Relaxed structures: P213 CoSi(110) on F-43m GaSb(110)

1 cell of CoSi(110) on 1 of GaSb(110), with [001] along [1-10]; the film is strained by −1.3% and −1.3% in the plane and +1.1% along its normal. The learned potential PET-MAD placed the film on the substrate, for up to three pairs of terminations. DFT then relaxed up to 6 Å on each side of the interface, with the rest of the substrate held and the rest of the film rigid, and the same atoms of each slab alone.

The interface (16 Co, 11 Ga, 11 Sb and 16 Si atoms), relaxed in r2SCAN+rVV10:
54
Lattice="4.3202 0 0 0 6.1097 0 0 0 50.4" pbc="T T F"
Sb 2.155 1.736 7.66
Ga 4.313 0.458 8.44
Ga 2.165 3.026 9.997
Sb 0.003 4.568 10.125
Sb 2.163 1.552 12.232
Ga 0.003 0.015 12.268
Ga 2.16 3.055 14.414
Sb 0 4.582 14.414
Ga 0 0 16.574
Sb 2.16 1.527 16.574
Ga 2.16 3.055 18.734
Sb 0 4.582 18.734
Ga 0 0 20.894
Sb 2.16 1.527 20.894
Ga 2.16 3.055 23.055
Sb 0 4.582 23.055
Sb 2.164 1.485 25.168
Ga 0.001 6.077 25.249
Ga 2.27 3.111 27.21
Sb 0.09 4.634 27.487
Sb 2.173 1.621 29.484
Ga 3.316 5.345 29.955
Si 1.046 3.99 30.834
Co 3.196 3.296 31.274
Si 0.215 1.482 31.354
Co 2.291 0.977 32.113
Co 0.115 5.516 32.212
Co 1.027 3.118 32.934
Si 2.341 4.963 32.873
Si 3.159 2.494 33.513
Si 0.984 0.931 33.904
Co 3.202 0.295 34.496
Si 0.179 4.571 34.478
Co 2.292 4.008 35.129
Co 0.137 2.466 35.397
Co 1.037 0.051 36.041
Si 2.341 1.899 36.041
Si 3.158 5.522 36.642
Si 0.996 3.995 37.029
Si 0.184 1.512 37.606
Co 3.201 3.352 37.603
Co 2.295 0.947 38.244
Co 0.128 5.518 38.497
Co 1.041 3.119 39.143
Si 2.34 4.94 39.173
Si 3.153 2.495 39.752
Si 0.997 0.934 40.116
Co 3.203 0.287 40.635
Si 0.19 4.531 40.859
Co 2.309 4.022 41.376
Co 0.113 2.403 41.56
Co 1.064 0.07 42.204
Si 2.312 1.93 42.241
Si 3.205 5.642 42.784

The strained slab of P213 CoSi(110) alone (16 Co and 16 Si atoms), relaxed in r2SCAN+rVV10:
32
Lattice="4.3202 0 0 0 6.1097 0 0 0 25.6" pbc="T T F"
Si 1.062 3.852 6.791
Si 0.156 1.442 7.322
Co 3.238 3.314 7.397
Co 2.271 0.985 8.03
Co 0.154 5.467 8.203
Si 2.366 4.967 8.765
Co 1.056 3.098 8.952
Si 3.174 2.446 9.487
Si 1.004 0.891 9.854
Si 0.186 4.549 10.436
Co 3.213 0.269 10.464
Co 2.296 3.977 11.107
Co 0.151 2.436 11.372
Co 1.052 0.032 11.999
Si 2.356 1.875 12.009
Si 3.169 5.498 12.611
Si 1.007 3.971 12.998
Si 0.195 1.488 13.575
Co 3.212 3.328 13.572
Co 2.306 0.923 14.213
Co 0.139 5.494 14.466
Co 1.052 3.095 15.112
Si 2.351 4.916 15.142
Si 3.164 2.471 15.721
Si 1.008 0.91 16.085
Co 3.214 0.263 16.604
Si 0.201 4.507 16.828
Co 2.32 3.998 17.345
Co 0.124 2.379 17.529
Co 1.075 0.046 18.172
Si 2.323 1.906 18.21
Si 3.216 5.618 18.753
